Relaxed structures from a DFT study of Ir on Au's site in Au (Fm-3m)

They can include metastable forms and reference structures, such as a clean host or a free molecule. Learned potentials proposed many of the starting structures, and made any amorphous part.

A periodic cell (Au107Ir), relaxed in PBEsol:
108
Lattice="0 0 12.2475 12.2475 0 0 0 12.2475 0" pbc="T T T"
Au 2.04 0.003 2.046
Au 6.145 0.003 2.014
Au 10.181 0.003 2.015
Au 4.084 2.044 2.037
Au 8.164 2.022 2.015
Au 12.242 2.044 2.037
Au 2.039 4.088 2.038
Au 6.122 4.082 2.037
Au 10.204 4.083 2.037
Au 0 6.127 2.038
Au 4.078 6.127 2.038
Au 8.163 6.127 2.047
Au 2.039 8.167 2.038
Au 6.122 8.171 2.037
Au 10.204 8.172 2.037
Au 4.085 10.21 2.036
Au 8.163 10.232 2.015
Au 12.241 10.21 2.037
Au 4.091 0.003 4.067
Au 8.161 0.004 4.099
Au 12.234 0.004 4.068
Au 2.039 2.046 4.08
Au 6.122 2.045 4.075
Au 10.203 2.044 4.075
Au 4.08 4.085 4.078
Au 8.163 4.075 4.068
Au 12.244 4.085 4.078
Au 2.038 6.127 4.08
Au 6.12 6.127 4.081
Au 10.205 6.127 4.081
Au 4.08 8.169 4.078
Au 8.162 8.179 4.068
Au 12.244 8.169 4.078
Au 2.039 10.209 4.08
Au 6.121 10.21 4.075
Au 10.203 10.211 4.076
Au 2.039 0.003 6.12
Au 6.112 0.003 6.12
Au 10.212 0.004 6.12
Au -0.001 2.045 6.12
Au 4.078 2.045 6.12
Au 8.162 2.053 6.121
Au 2.039 4.087 6.12
Au 6.12 4.088 6.12
Au 10.205 4.088 6.12
Au -0.001 6.127 6.12
Au 4.078 6.127 6.12
Au 8.162 6.127 6.12
Au 2.039 8.167 6.12
Au 6.12 8.167 6.12
Au 10.205 8.167 6.12
Au 0 10.209 6.12
Au 4.078 10.209 6.12
Au 8.162 10.201 6.12
Au 8.163 0.002 8.141
Au 4.091 0.003 8.173
Au 12.234 0.004 8.172
Au 2.039 2.046 8.159
Au 6.122 2.043 8.165
Au 10.204 2.044 8.165
Au 4.081 4.085 8.162
Au 8.162 4.075 8.172
Au 12.244 4.085 8.162
Au 2.038 6.127 8.159
Au 6.12 6.127 8.159
Au 10.205 6.127 8.159
Au 4.081 8.169 8.162
Au 8.163 8.18 8.172
Au 12.244 8.169 8.162
Au 2.039 10.209 8.159
Au 6.122 10.209 8.165
Au 10.204 10.21 8.164
Au 2.04 0.003 10.194
Au 6.146 0.003 10.227
Au 10.182 0.003 10.226
Au 4.085 2.043 10.203
Au 8.163 2.021 10.225
Au 12.243 2.044 10.203
Au 2.04 4.087 10.201
Au 6.122 4.082 10.203
Au 10.204 4.082 10.203
Au 0 6.127 10.201
Au 4.078 6.127 10.201
Au 8.163 6.127 10.193
Au 2.039 8.167 10.201
Au 6.122 8.171 10.203
Au 10.204 8.172 10.203
Au 4.084 10.209 10.203
Au 8.163 10.232 10.226
Au 12.242 10.211 10.203
Au 0.019 0.004 12.244
Au 4.061 0.003 12.244
Ir 8.164 0.005 12.245
Au 6.145 2.022 12.244
Au 10.182 2.022 12.244
Au 2.04 2.053 12.244
Au 4.092 4.075 12.244
Au 8.163 4.106 12.243
Au 12.235 4.075 12.244
Au 2.039 6.127 12.243
Au 6.113 6.126 12.244
Au 10.213 6.127 12.243
Au 8.164 8.147 12.244
Au 4.091 8.179 12.244
Au 12.234 8.18 12.244
Au 2.039 10.201 12.244
Au 6.146 10.231 12.244
Au 10.182 10.233 12.244
